Relaxed point defects in CaAl2Br8 (C2/m)

Each is one defect in a periodic cell, named by the atoms that it adds and removes. Nearby atoms may have rearranged, and its site needn't be the most stable one. Unless it was free, the lattice is the bulk crystal's, which may come from another functional.

Co in place of one Al atom (Al9Br40Ca5Co, charge +2, atomic moments summing to 3.7 μB), relaxed in r2SCAN+rVV10:
55
Lattice="-7.658 4.0657 6.3253 -6.8332 -12.1972 -0.1622 12.8416 0 6.8119" pbc="T T T"
Br -4.873 -8.197 1.413
Br -8.313 -10.297 1.534
Br -1.466 -1.761 1.605
Br -1.528 -6.358 1.67
Br -4.542 -3.983 1.731
Br 2.176 0.215 1.887
Al -2.789 -8.197 2.337
Al -2.749 0.048 2.334
Al -4.815 -4.022 4.04
Al 2.012 -8.26 4.145
Co 1.849 0.029 4.148
Br -3.058 -8.248 4.645
Br -6.083 -5.894 4.632
Br 0.661 -1.868 4.647
Br -3.023 0.039 4.645
Br -6.133 2.293 4.731
Br -6.225 -10.394 4.753
Br 0.694 -10.056 4.847
Br -9.625 -8.078 4.807
Br 0.813 -6.366 4.799
Br -6.09 -2.211 4.773
Br 3.783 -3.921 4.86
Br -2.729 -4.057 4.961
Br 7.526 -2.226 5.014
Br 4.084 -8.286 5.089
Br 3.879 -0.05 5.087
Ca -7.657 -4.112 6.311
Ca -0.768 -8.141 6.454
Ca -0.885 -0.19 6.584
Ca 6.051 -4.063 6.705
Br -5.643 -8.223 7.743
Br -9.172 -5.969 7.982
Br 1.142 -3.937 7.982
Br -5.761 0.195 7.979
Br -2.321 -6.348 8.11
Br -2.314 1.831 8.113
Br -5.418 -4.24 8.164
Br -2.535 -1.852 8.23
Br 8.023 0.042 8.215
Br 4.561 2.163 8.246
Br 4.435 -5.868 8.278
Br 4.538 -2.174 8.318
Br 1.398 0.027 8.339
Br 1.432 -8.131 8.356
Al -3.582 -8.211 8.716
Al 3.212 -3.994 8.941
Al -3.674 0.087 8.87
Al 1.153 -8.092 10.656
Al 1.12 -0.007 10.663
Br -3.927 -8.229 11.016
Br -0.104 -6.223 11.285
Br 2.946 -4.019 11.25
Br -0.166 -1.837 11.308
Br 3.2 -0.033 11.583
Ca -1.731 -8.008 12.853

Co in place of one Al atom (Al9Br40Ca5Co, charge -2, atomic moments summing to 1.9 μB), relaxed in r2SCAN+rVV10:
55
Lattice="-7.658 4.0657 6.3253 -6.8332 -12.1972 -0.1622 12.8416 0 6.8119" pbc="T T T"
Ca -6.479 -12.097 0.127
Br -4.956 -8.118 1.163
Br -1.622 -6.279 1.515
Br -4.696 -4.07 1.678
Br -1.392 -1.831 1.662
Br 2.305 0.15 2.133
Al -2.939 -8.12 2.185
Al -2.731 -0.029 2.274
Al -4.914 -4.039 3.995
Al 1.951 -8.251 4.187
Br -3.216 -7.839 4.448
Br -9.544 -8.067 4.458
Br -6.203 -2.2 4.649
Br -3.05 -0.033 4.563
Co 2.033 0.28 4.619
Br 0.956 -10.274 4.721
Br -6.208 -5.868 4.675
Br 3.773 -3.958 4.686
Br -6.256 -9.949 4.832
Br 0.396 -6.704 4.906
Br -2.848 -3.994 4.891
Br -5.976 2.229 4.889
Br 7.474 -2.173 4.96
Br 4.025 -8.018 5.068
Br 0.791 -1.786 5.059
Br 4.377 0.663 5.405
Ca -1.249 -9.109 6.195
Ca -0.661 0.185 6.25
Ca -7.658 -4.041 6.356
Ca 5.923 -3.985 6.577
Br -2.232 -6.684 7.858
Br -5.73 -0.062 7.871
Br -9.214 -5.852 7.955
Br -2.292 -1.698 8.035
Br -2.403 1.939 7.974
Br -5.564 -8.318 8.134
Br 1.076 -4.146 8.074
Br 1.172 -8.417 8.212
Br 4.453 -5.863 8.238
Br -5.412 -4.11 8.182
Br 4.394 -2.191 8.233
Br 8.033 -0.139 8.161
Br 4.472 -10.333 8.291
Br 1.387 -0.035 8.373
Al -3.614 0.097 8.682
Br 4.54 1.946 8.822
Al 3.151 -4.05 8.932
Al -3.474 -8.283 8.999
Al 1.166 -8.202 10.516
Al 1.1 0.047 10.641
Br -0.067 -6.334 11.186
Br -3.573 -7.975 11.288
Br 2.976 -4.001 11.252
Br -0.208 -1.778 11.319
Br 3.103 0.043 11.701

Co in place of one Al atom (Al9Br40Ca5Co, charge -1, atomic moments summing to 2.8 μB), relaxed in r2SCAN+rVV10:
55
Lattice="-7.658 4.0657 6.3253 -6.8332 -12.1972 -0.1622 12.8416 0 6.8119" pbc="T T T"
Ca -6.535 -12.089 0.034
Br -4.95 -8.135 1.199
Br -8.338 -10.335 1.492
Br -1.625 -6.235 1.526
Br -4.677 -4.067 1.673
Br -1.344 -1.815 1.685
Br 2.389 0.166 2.025
Al -2.912 -8.084 2.181
Al -2.707 -0.028 2.298
Al -4.901 -4.028 3.987
Al 1.932 -8.26 4.181
Co 2.104 0.369 4.4
Br -9.547 -8.078 4.487
Br -3.225 -7.883 4.459
Br -6.18 -2.18 4.632
Br -3.015 -0.033 4.598
Br 0.906 -10.277 4.727
Br -6.216 -5.84 4.672
Br 3.745 -4.008 4.726
Br -6.246 -10.059 4.825
Br 0.389 -6.698 4.911
Br -2.838 -4.012 4.898
Br -5.983 2.221 4.875
Br 7.464 -2.185 4.985
Br 4.001 -8.05 5.075
Br 0.939 -1.64 5.054
Br 4.31 0.615 5.333
Ca -1.202 -9.008 6.221
Ca -7.667 -3.988 6.33
Ca -0.75 0.125 6.409
Ca 5.929 -4.022 6.607
Br -2.239 -6.671 7.878
Br -5.757 -0.044 7.888
Br -9.182 -5.816 7.958
Br 1.068 -4.135 8.041
Br -2.419 1.903 8.039
Br -5.587 -8.314 8.107
Br -2.339 -1.747 8.073
Br 1.191 -8.414 8.212
Br 4.431 -5.879 8.249
Br -5.437 -4.113 8.183
Br 4.392 -2.201 8.228
Br 8.066 -0.138 8.185
Br 1.377 -0.041 8.397
Al -3.656 0.056 8.733
Br 4.529 1.95 8.758
Al 3.139 -4.054 8.926
Al -3.496 -8.285 8.976
Al 1.171 -8.205 10.516
Al 1.099 0.04 10.68
Br -0.063 -6.329 11.174
Br 2.954 -3.998 11.244
Br -3.612 -8.011 11.272
Br -0.197 -1.797 11.332
Br 3.122 0.054 11.688

Co in place of one Al atom (Al9Br40Ca5Co, charge +1, atomic moments summing to 4.4 μB), relaxed in r2SCAN+rVV10:
55
Lattice="-7.658 4.0657 6.3253 -6.8332 -12.1972 -0.1622 12.8416 0 6.8119" pbc="T T T"
Br -8.324 -10.354 1.476
Br -4.911 -8.248 1.474
Br -1.572 -6.353 1.645
Br -1.468 -1.813 1.64
Br -4.564 -4.054 1.719
Br 2.157 0.072 1.864
Al -2.805 -8.201 2.334
Al -2.769 0.008 2.326
Al -4.802 -4.051 4.034
Co 1.9 0.019 4.141
Al 2.003 -8.152 4.162
Br -2.979 0.014 4.645
Br -6.122 -10.335 4.662
Br -3.023 -8.223 4.652
Br -6.093 -5.893 4.669
Br -6.08 -2.218 4.72
Br -6.091 2.238 4.726
Br -9.566 -8.119 4.777
Br 0.739 -6.301 4.827
Br 3.79 -3.979 4.837
Br 0.698 -1.827 4.786
Br 0.711 -9.973 4.865
Br -2.721 -4.074 4.934
Br 7.517 -2.253 5.015
Br 3.961 -0.007 5.018
Br 4.084 -8.151 5.056
Ca -7.663 -4.078 6.295
Ca -0.771 -8.1 6.506
Ca -0.847 0.018 6.586
Ca 6.045 -4.104 6.697
Br -5.72 -8.23 7.762
Br -9.183 -5.957 7.957
Br 1.112 -3.987 8.007
Br -5.771 0.115 7.99
Br -2.393 -6.332 8.114
Br -2.396 1.9 8.146
Br -5.45 -4.104 8.174
Br -2.434 -1.793 8.161
Br 8 -0.009 8.245
Br 4.52 2.191 8.248
Br 4.438 -5.883 8.293
Br 4.512 -2.204 8.275
Br 1.433 -8.137 8.375
Br 1.413 -0.001 8.354
Al -3.66 -8.197 8.71
Al -3.671 0.064 8.846
Al 3.184 -4.02 8.934
Al 1.199 -8.128 10.685
Al 1.167 -0.009 10.683
Br -3.978 -8.19 11.017
Br 2.95 -4.024 11.246
Br -0.089 -6.287 11.34
Br -0.113 -1.849 11.337
Br 3.243 0.01 11.577
Ca -1.76 -8.107 12.818

Mn in place of one Al atom (Al9Br40Ca5Mn, charge +4, atomic moments summing to 3.5 μB), relaxed in r2SCAN+rVV10:
55
Lattice="-7.658 4.0657 6.3253 -6.8332 -12.1972 -0.1622 12.8416 0 6.8119" pbc="T T T"
Br -4.802 -8.14 1.386
Br -8.16 -10.357 1.483
Br -1.361 -1.832 1.581
Br -1.473 -6.262 1.685
Br -4.489 -3.931 1.686
Br 2.3 -0.081 1.907
Al -2.604 0.003 2.318
Al -2.74 -8.102 2.359
Al -4.847 -3.997 3.974
Al 1.946 -8.131 4.138
Mn 2.044 -0.009 4.128
Br -6.165 -5.862 4.507
Br -2.916 -0.024 4.618
Br -5.92 -10.358 4.662
Br -3.009 -8.095 4.661
Br -6.092 -2.177 4.713
Br 0.777 -1.787 4.736
Br 0.65 -9.942 4.847
Br 0.737 -6.229 4.797
Br -6.172 2.199 4.784
Br 3.761 -4.066 4.893
Br -9.705 -8.146 5.029
Br -2.816 -4.099 5.023
Br 7.449 -2.331 5.017
Br 3.977 -8.112 5.188
Br 3.997 -0.049 5.183
Ca -7.65 -4.063 6.312
Ca -0.735 -8.049 6.559
Ca 6.052 -4.243 6.713
Ca -0.855 0.076 6.65
Br -5.771 -8.247 7.442
Br 1.194 -4.061 7.933
Br -9.166 -5.916 8.023
Br -5.711 0.072 7.972
Br -2.469 -6.322 8.101
Br 8.172 0.014 8.143
Br -5.391 -4.102 8.174
Br -2.377 -1.816 8.174
Br 4.482 2.179 8.172
Br 4.585 -2.283 8.323
Br -2.369 1.88 8.279
Br 4.419 -5.987 8.407
Br 1.455 -0.063 8.357
Br 1.492 -8.302 8.456
Al -3.745 -8.224 8.535
Al -3.645 0.002 8.913
Al 3.222 -4.048 9
Al 1.13 -8.181 10.747
Al 1.098 -0.08 10.67
Br -4.255 -8.244 10.806
Br -0.14 -6.301 11.314
Br 2.903 -4.025 11.291
Br -0.127 -1.964 11.288
Br 3.164 -0.056 11.641
Ca -2.015 -8.099 12.547

Mn in place of one Al atom (Al9Br40Ca5Mn, charge +2, atomic moments summing to 2.2 μB), loosely relaxed in r2SCAN+rVV10:
55
Lattice="-7.658 4.0657 6.3253 -6.8332 -12.1972 -0.1622 12.8416 0 6.8119" pbc="T T T"
Br -4.867 -8.094 1.406
Br -8.291 -10.367 1.455
Br -1.501 -6.273 1.639
Br -4.561 -3.978 1.712
Br -1.449 -1.825 1.656
Br 2.288 0.071 1.845
Al -2.776 -8.1 2.314
Al -2.733 0.008 2.316
Al -4.813 -4.013 4.024
Mn 1.912 -0.03 4.129
Al 1.97 -8.168 4.154
Br -3.033 -8.147 4.624
Br -6.084 -5.866 4.643
Br -3.008 0.024 4.622
Br -6.07 -2.179 4.722
Br -6.057 2.205 4.747
Br -9.533 -8.141 4.792
Br 0.748 -6.293 4.82
Br 4.074 -0.003 4.812
Br 0.674 -9.976 4.865
Br -2.722 -4.039 4.935
Br 3.743 -4.012 4.871
Br 0.611 -1.802 4.908
Br 0.648 1.774 4.896
Br 7.498 -2.255 5.015
Br 4.046 -8.195 5.094
Ca -7.646 -4.046 6.285
Ca -0.789 -8.071 6.509
Ca -0.921 -0.007 6.644
Ca 6.03 -4.13 6.689
Br -5.734 -8.217 7.749
Br -9.186 -5.879 7.942
Br 1.108 -4.007 8.017
Br -5.803 0.034 7.994
Br -2.404 -6.301 8.117
Br -5.441 -4.138 8.177
Br -2.461 -1.848 8.218
Br 8.038 -0.003 8.181
Br -2.458 1.855 8.184
Br 4.492 2.2 8.207
Br 4.431 -5.911 8.299
Br 4.505 -2.222 8.268
Br 1.434 -8.18 8.387
Br 1.404 -0.001 8.363
Al -3.656 -8.18 8.696
Al 3.199 -4.036 8.941
Al -3.718 0.006 8.884
Al 1.221 -8.158 10.698
Al 1.136 -0.01 10.679
Br -3.959 -8.192 11.006
Br 2.95 -4.033 11.25
Br -0.112 -1.868 11.329
Br -0.043 -6.313 11.384
Br 3.22 0.017 11.594
Ca -1.726 -8.151 12.838

Mn in place of one Al atom (Al9Br40Ca5Mn, atomic moments summing to 3.8 μB), relaxed in r2SCAN+rVV10:
55
Lattice="-7.658 4.0657 6.3253 -6.8332 -12.1972 -0.1622 12.8416 0 6.8119" pbc="T T T"
Ca -6.803 -12.149 -0.148
Br -4.879 -8.06 1.403
Br -4.525 -11.919 1.621
Br -1.524 -6.286 1.68
Br -4.593 -4.048 1.7
Br -1.446 -1.798 1.703
Al -2.808 -8.132 2.311
Al -2.816 -0.001 2.311
Al -4.829 -4.062 4.013
Mn 1.946 0.014 4.13
Al 1.995 -8.14 4.173
Br -6.379 -10.388 4.51
Br -3.076 -8.248 4.623
Br -3.062 -0.006 4.623
Br -9.593 -8.105 4.735
Br -6.121 -5.885 4.692
Br -6.107 -2.223 4.684
Br -6.111 2.256 4.713
Br 0.707 -6.307 4.841
Br 3.79 -4.168 4.802
Br 4.128 -0.317 4.832
Br 0.723 -9.979 4.857
Br -2.753 -4.085 4.915
Br 7.545 -2.222 5.033
Br 4.075 -8.139 5.06
Br 0.829 -1.835 5.153
Ca -7.648 -4.029 6.327
Ca -0.828 -8.132 6.473
Ca -0.855 0.044 6.516
Ca 6.014 -4.068 6.659
Br -5.705 -8.175 7.882
Br -9.149 -5.875 7.955
Br -5.762 0.054 7.955
Br -2.368 -6.32 8.117
Br 1.1 -4.106 8.108
Br -2.397 -1.822 8.103
Br -2.413 1.854 8.128
Br 4.389 -10.34 8.21
Br -5.427 -4.073 8.185
Br 7.949 -0.057 8.226
Br 1.387 -8.14 8.342
Br 4.481 -5.899 8.304
Br 4.453 -2.232 8.276
Br 4.496 2.203 8.263
Br 1.391 0.041 8.369
Al -3.63 -8.167 8.791
Al -3.667 0.006 8.814
Al 3.19 -4.071 8.973
Al 1.168 -8.113 10.658
Al 1.177 0.017 10.681
Br -3.848 -8.161 11.104
Br -0.115 -6.27 11.301
Br 2.972 -4.048 11.288
Br -0.108 -1.822 11.333
Br 3.252 0.008 11.582

Mn in place of one Al atom (Al9Br40Ca5Mn, charge -2, atomic moments summing to 4 μB), relaxed in r2SCAN+rVV10:
55
Lattice="-7.658 4.0657 6.3253 -6.8332 -12.1972 -0.1622 12.8416 0 6.8119" pbc="T T T"
Ca -6.527 -12.081 0.095
Br -4.962 -8.121 1.216
Br -1.627 -6.265 1.558
Br -1.419 -1.805 1.641
Br -4.668 -4.071 1.678
Br 2.351 0.169 2.073
Al -2.927 -8.115 2.209
Al -2.758 -0.01 2.294
Al -4.913 -4.039 3.987
Al 1.94 -8.211 4.171
Br -9.582 -8.051 4.491
Br -3.221 -7.927 4.495
Br -6.206 -2.196 4.618
Br -3.041 -0.022 4.594
Br 0.946 -10.238 4.717
Br -6.218 -5.857 4.679
Br 3.749 -3.976 4.712
Mn 2.072 0.306 4.657
Br -6.369 -9.964 4.773
Br 0.39 -6.667 4.923
Br -2.857 -4.009 4.915
Br 0.731 -1.822 4.949
Br -6.012 2.24 4.879
Br 4.021 -7.999 5.042
Br 7.547 -2.237 5.01
Br 4.464 0.61 5.432
Ca -1.181 -9.039 6.251
Ca -7.69 -3.999 6.325
Ca -0.693 0.123 6.362
Ca 5.967 -4.056 6.555
Br -2.239 -6.641 7.878
Br -5.723 -0.05 7.852
Br -9.191 -5.84 7.959
Br 1.083 -4.167 8.033
Br -2.393 1.909 8.027
Br -5.585 -8.271 8.097
Br -2.305 -1.735 8.077
Br 1.174 -8.387 8.219
Br 4.458 -5.899 8.235
Br -5.449 -4.067 8.167
Br 4.417 -2.243 8.204
Br 8.007 -0.107 8.178
Br 4.459 -10.318 8.291
Br 1.45 0.022 8.252
Al -3.626 0.068 8.716
Br 4.52 2.002 8.809
Al 3.157 -4.081 8.915
Al -3.507 -8.237 8.994
Al 1.137 -8.181 10.53
Al 1.201 -0.015 10.601
Br -0.103 -6.311 11.186
Br 2.957 -4.037 11.242
Br -3.617 -7.956 11.287
Br -0.172 -1.827 11.321
Br 3.227 -0.028 11.686

Mn in place of one Al atom (Al9Br40Ca5Mn, charge -1, atomic moments summing to 4.6 μB), relaxed in r2SCAN+rVV10:
55
Lattice="-7.658 4.0657 6.3253 -6.8332 -12.1972 -0.1622 12.8416 0 6.8119" pbc="T T T"
Ca -6.577 -12.082 0.008
Br -4.946 -8.13 1.213
Br -8.351 -10.325 1.5
Br -1.619 -6.236 1.55
Br -4.667 -4.06 1.678
Br -1.371 -1.801 1.682
Br 2.405 0.161 1.915
Al -2.907 -8.084 2.197
Al -2.732 -0.013 2.3
Al -4.9 -4.029 3.992
Al 1.944 -8.218 4.172
Mn 2.161 0.359 4.399
Br -9.581 -8.069 4.507
Br -3.222 -7.921 4.479
Br -6.179 -2.176 4.625
Br -3.042 -0.025 4.6
Br 0.939 -10.239 4.715
Br -6.211 -5.842 4.679
Br 3.741 -4.01 4.748
Br -6.023 2.231 4.85
Br -6.317 -10.045 4.857
Br 0.398 -6.663 4.913
Br -2.836 -4.016 4.903
Br 7.506 -2.215 5.001
Br 4.021 -8.02 5.056
Br 0.869 -1.705 5.05
Br 4.457 0.592 5.366
Ca -1.158 -8.992 6.243
Ca -7.668 -3.977 6.324
Ca -0.782 0.092 6.42
Ca 5.95 -4.055 6.606
Br -2.247 -6.647 7.879
Br -5.762 -0.026 7.901
Br -9.173 -5.807 7.958
Br 1.086 -4.161 8.034
Br -5.607 -8.285 8.089
Br -2.359 -1.765 8.093
Br -2.407 1.885 8.075
Br 1.193 -8.393 8.211
Br -5.438 -4.07 8.174
Br 4.406 -2.228 8.221
Br 8.041 -0.115 8.183
Br 4.451 -5.906 8.256
Br 1.377 -0.052 8.386
Br 4.499 1.977 8.747
Al -3.665 0.046 8.755
Al 3.154 -4.08 8.923
Al -3.519 -8.256 8.965
Al 1.145 -8.191 10.517
Al 1.13 0.01 10.675
Br -0.099 -6.318 11.16
Br 2.958 -4.021 11.241
Br -3.651 -7.998 11.264
Br -0.173 -1.823 11.322
Br 3.161 0.011 11.667

Mn in place of one Al atom (Al9Br40Ca5Mn, charge +1, atomic moments summing to 2.9 μB), relaxed in r2SCAN+rVV10:
55
Lattice="-7.658 4.0657 6.3253 -6.8332 -12.1972 -0.1622 12.8416 0 6.8119" pbc="T T T"
Br -8.299 -10.372 1.468
Br -4.912 -8.165 1.456
Br -1.542 -6.308 1.631
Br -4.551 -4.029 1.72
Br -1.467 -1.824 1.652
Br 2.301 0.042 1.819
Al -2.812 -8.136 2.314
Al -2.762 0.005 2.33
Al -4.791 -4.032 4.034
Mn 1.894 0.013 4.081
Al 2.002 -8.156 4.16
Br -3.021 -8.18 4.635
Br -2.98 0.013 4.649
Br -6.082 -5.873 4.665
Br -6.067 -2.197 4.717
Br -6.076 2.214 4.739
Br -9.542 -8.149 4.789
Br 0.754 -6.291 4.817
Br 4.042 0.024 4.774
Br 0.694 -9.96 4.876
Br -2.706 -4.053 4.933
Br 3.765 -3.985 4.886
Br 0.645 -1.77 4.879
Br 0.639 1.778 4.892
Br 7.514 -2.265 5.038
Br 4.081 -8.166 5.058
Ca -7.661 -4.048 6.279
Ca -0.777 -8.061 6.497
Ca 6.053 -4.14 6.708
Ca -0.912 -0.022 6.661
Br -5.726 -8.231 7.728
Br -9.188 -5.894 7.933
Br 1.107 -3.98 7.999
Br -5.803 0.073 8.008
Br -2.4 -6.317 8.125
Br -5.464 -4.131 8.172
Br -2.473 -1.824 8.221
Br 8.009 0.007 8.245
Br -2.42 1.848 8.192
Br 4.518 2.206 8.215
Br 4.424 -5.901 8.295
Br 4.514 -2.217 8.262
Br 1.424 -8.134 8.393
Br 1.402 0.012 8.359
Al -3.666 -8.192 8.689
Al 3.186 -4.025 8.927
Al -3.725 0.027 8.898
Al 1.218 -8.149 10.703
Al 1.174 -0.009 10.689
Br -3.986 -8.195 10.997
Br 2.943 -4.037 11.237
Br -0.096 -1.858 11.332
Br -0.061 -6.312 11.398
Br 3.26 0.014 11.558
Ca -1.773 -8.148 12.812

V in place of one Al atom (Al9Br40Ca5V, charge +2), loosely relaxed in r2SCAN+rVV10:
55
Lattice="-7.658 4.0657 6.3253 -6.8332 -12.1972 -0.1622 12.8416 0 6.8119" pbc="T T T"
Br -8.196 -10.362 1.412
Br -4.919 -8.251 1.523
Br -1.574 -6.327 1.586
Br -1.343 -1.791 1.592
Br -4.489 -4.005 1.724
Br 2.343 0.043 1.952
Al -2.79 -8.153 2.329
Al -2.644 0.015 2.31
Al -4.753 -4.002 4.039
Al 1.96 -8.15 4.163
V 2.021 0.063 4.156
Br -5.989 -10.318 4.548
Br -6.058 -5.849 4.628
Br -2.774 0.071 4.645
Br -2.957 -8.151 4.655
Br -6.025 -2.172 4.739
Br 0.861 -1.791 4.727
Br 0.749 -6.25 4.79
Br -6.091 2.236 4.779
Br 0.631 -9.921 4.931
Br -9.571 -8.135 4.885
Br -2.665 -4.022 4.945
Br 3.787 -3.916 4.925
Br 7.47 -2.293 5.042
Br 4.04 -8.175 5.064
Br 4.021 0.093 5.132
Ca -7.683 -4.058 6.222
Ca -0.734 -7.971 6.558
Ca 6.093 -4.184 6.762
Ca -0.926 -0.29 6.797
Br -5.779 -8.286 7.494
Br 1.097 -3.882 7.92
Br -9.178 -5.924 7.961
Br -2.479 -6.3 8.114
Br -5.811 0.238 8.067
Br -5.545 -4.176 8.176
Br -2.328 1.782 8.183
Br 4.524 2.247 8.218
Br 4.369 -5.883 8.288
Br 4.551 -2.195 8.254
Br -2.641 -1.905 8.296
Br 8.11 -0.003 8.287
Br 1.422 0.052 8.34
Br 1.452 -8.147 8.442
Al -3.768 -8.189 8.552
Al 3.166 -3.977 8.891
Al -3.732 0.054 8.943
Al 1.214 -8.13 10.745
Al 1.172 -0.001 10.693
Br -4.243 -8.194 10.834
Br 2.909 -3.991 11.196
Br -0.104 -1.857 11.292
Br -0.08 -6.29 11.413
Br 3.262 0.054 11.542
Ca -1.997 -8.109 12.51

V in place of one Al atom (Al9Br40Ca5V, atomic moments summing to 1.8 μB), loosely relaxed in r2SCAN+rVV10:
55
Lattice="-7.658 4.0657 6.3253 -6.8332 -12.1972 -0.1622 12.8416 0 6.8119" pbc="T T T"
Br -4.901 -8.134 1.425
Br -1.538 -6.297 1.637
Br -1.531 -1.832 1.637
Br -4.611 -4.065 1.697
Br 2.249 -0.002 1.777
Al -2.818 -8.131 2.31
Al -2.816 0.001 2.307
Al -4.837 -4.067 4.012
Al 1.997 -8.129 4.172
V 2.003 -0.001 4.167
Br -3.045 -8.138 4.625
Br -3.047 0 4.621
Br -6.163 -10.317 4.729
Br -9.592 -8.134 4.741
Br -6.121 -5.898 4.686
Br -6.122 -2.236 4.688
Br 0.71 -9.958 4.85
Br 0.716 -6.296 4.846
Br 3.784 -4.059 4.785
Br -2.758 -4.068 4.907
Br 0.669 -1.876 4.9
Br 7.546 -2.235 5.016
Br 4.075 -8.132 5.067
Br 4.151 0 5.096
Ca -7.66 -4.068 6.326
Ca -0.822 -8.122 6.49
Ca -0.834 0.007 6.495
Ca 6.008 -4.073 6.649
Br -5.726 -8.131 7.899
Br -5.724 0.006 7.912
Br -9.199 -5.904 7.962
Br -2.366 -6.293 8.123
Br 1.109 -4.066 8.071
Br -2.367 -1.838 8.127
Br -2.369 1.848 8.13
Br -5.434 -4.065 8.182
Br 7.946 0.001 8.224
Br 4.479 -10.366 8.284
Br 1.405 -8.131 8.341
Br 4.47 -5.902 8.288
Br 4.472 -2.232 8.283
Br 4.469 2.23 8.277
Br 1.4 0.003 8.351
Al -3.646 -8.131 8.788
Al -3.64 0.003 8.794
Al 3.19 -4.066 8.959
Al 1.171 -8.132 10.657
Al 1.172 -0.001 10.665
Br -3.888 -8.137 11.101
Br -0.11 -6.297 11.327
Br 2.963 -4.062 11.274
Br -0.109 -1.836 11.339
Br 6.718 2.232 11.483
Br 3.25 0 11.56
Ca -1.659 -8.133 12.951

V in place of one Al atom (Al9Br40Ca5V, charge -2, atomic moments summing to 3.1 μB), loosely relaxed in r2SCAN+rVV10:
55
Lattice="-7.658 4.0657 6.3253 -6.8332 -12.1972 -0.1622 12.8416 0 6.8119" pbc="T T T"
Ca -6.445 -12.095 0.213
Br -4.975 -8.193 1.291
Br -1.509 -1.819 1.519
Br -1.668 -6.304 1.563
Br -4.651 -4.057 1.719
Al -2.812 -0.021 2.215
Al -2.931 -8.163 2.255
Br 2.343 0.048 2.31
Al -4.923 -4.04 4.02
Al 1.96 -8.148 4.165
Br -9.535 -8.092 4.519
Br -3.21 -7.956 4.536
Br -3.168 -0.045 4.505
Br -6.342 -10.15 4.726
Br 1.028 -10.192 4.717
Br -6.222 -5.876 4.68
Br -6.21 -2.197 4.672
Br 3.718 -3.653 4.764
Br 0.338 -1.867 4.801
Br 0.4 -6.622 4.926
Br 7.606 -2.256 4.94
Br -5.997 2.242 4.92
Br 4.041 -7.886 5.009
Br -2.877 -4.03 4.961
V 2.113 0.031 4.971
Br 4.617 0.656 5.361
Ca -1.115 -9.035 6.269
Ca -7.714 -4.026 6.325
Ca -0.882 0.098 6.349
Ca 6.036 -3.972 6.535
Br 1.63 -0.047 7.674
Br -2.175 -6.629 7.898
Br -5.803 0.022 7.947
Br -9.203 -5.875 7.963
Br 1.15 -4.084 8.002
Br -2.435 1.988 7.972
Br -5.522 -8.249 8.086
Br 7.955 -0.065 8.097
Br 4.495 -5.866 8.19
Br -5.463 -4.019 8.161
Br -2.422 -1.651 8.196
Br 4.447 -10.337 8.283
Br 1.203 -8.351 8.275
Br 4.513 -2.208 8.284
Al -3.698 0.21 8.773
Br 4.542 1.997 8.792
Al 3.217 -4.05 8.898
Al -3.454 -8.225 9.008
Al 1.159 -0.149 10.389
Al 1.171 -8.183 10.586
Br 2.966 -4.079 11.215
Br -3.527 -7.913 11.294
Br -0.029 -6.309 11.291
Br -0.256 -1.901 11.447
Br 3.173 -0.13 11.58

V in place of one Al atom (Al9Br40Ca5V, charge -1, atomic moments summing to 2.6 μB), loosely relaxed in r2SCAN+rVV10:
55
Lattice="-7.658 4.0657 6.3253 -6.8332 -12.1972 -0.1622 12.8416 0 6.8119" pbc="T T T"
Ca -6.566 -12.102 0.042
Br -4.965 -8.159 1.25
Br -8.35 -10.342 1.515
Br -1.629 -6.285 1.529
Br -1.451 -1.823 1.601
Br -4.663 -4.05 1.683
Br 2.333 0.071 2.049
Al -2.918 -8.121 2.218
Al -2.773 -0.023 2.255
Al -4.899 -4.038 4
Al 1.967 -8.153 4.16
Br -9.536 -8.086 4.505
Br -3.183 -7.911 4.501
Br -3.104 -0.049 4.552
V 2.247 0.089 4.574
Br 0.978 -10.173 4.716
Br -6.193 -5.872 4.667
Br 3.753 -3.802 4.74
Br -6.202 -2.209 4.652
Br -6.173 -10.185 4.896
Br 0.424 -6.599 4.911
Br -2.835 -4.009 4.906
Br 0.579 -1.823 4.94
Br -6.001 2.232 4.866
Br 4.044 -7.939 5.038
Br 7.537 -2.214 4.952
Br 4.581 0.644 5.399
Ca -1.1 -8.929 6.278
Ca -7.684 -4.05 6.327
Ca -0.852 0.073 6.371
Ca 5.97 -4.01 6.598
Br -2.226 -6.599 7.897
Br -5.8 -0.016 7.928
Br -9.216 -5.864 7.96
Br 1.106 -4.155 8.015
Br -2.432 1.925 7.986
Br -5.596 -8.248 8.088
Br -2.4 -1.723 8.135
Br 7.999 -0.084 8.131
Br 1.224 -8.364 8.234
Br 4.483 -5.885 8.234
Br -5.439 -4.042 8.158
Br 4.419 -2.214 8.244
Br 1.341 -0.083 8.336
Al -3.691 0.116 8.74
Br 4.498 2.02 8.756
Al 3.168 -4.081 8.917
Al -3.512 -8.209 8.97
Al 1.176 -8.191 10.545
Al 1.127 -0.015 10.634
Br -0.061 -6.324 11.211
Br 2.955 -4.043 11.233
Br -3.63 -7.944 11.268
Br -0.191 -1.822 11.323
Br 3.164 -0.033 11.613
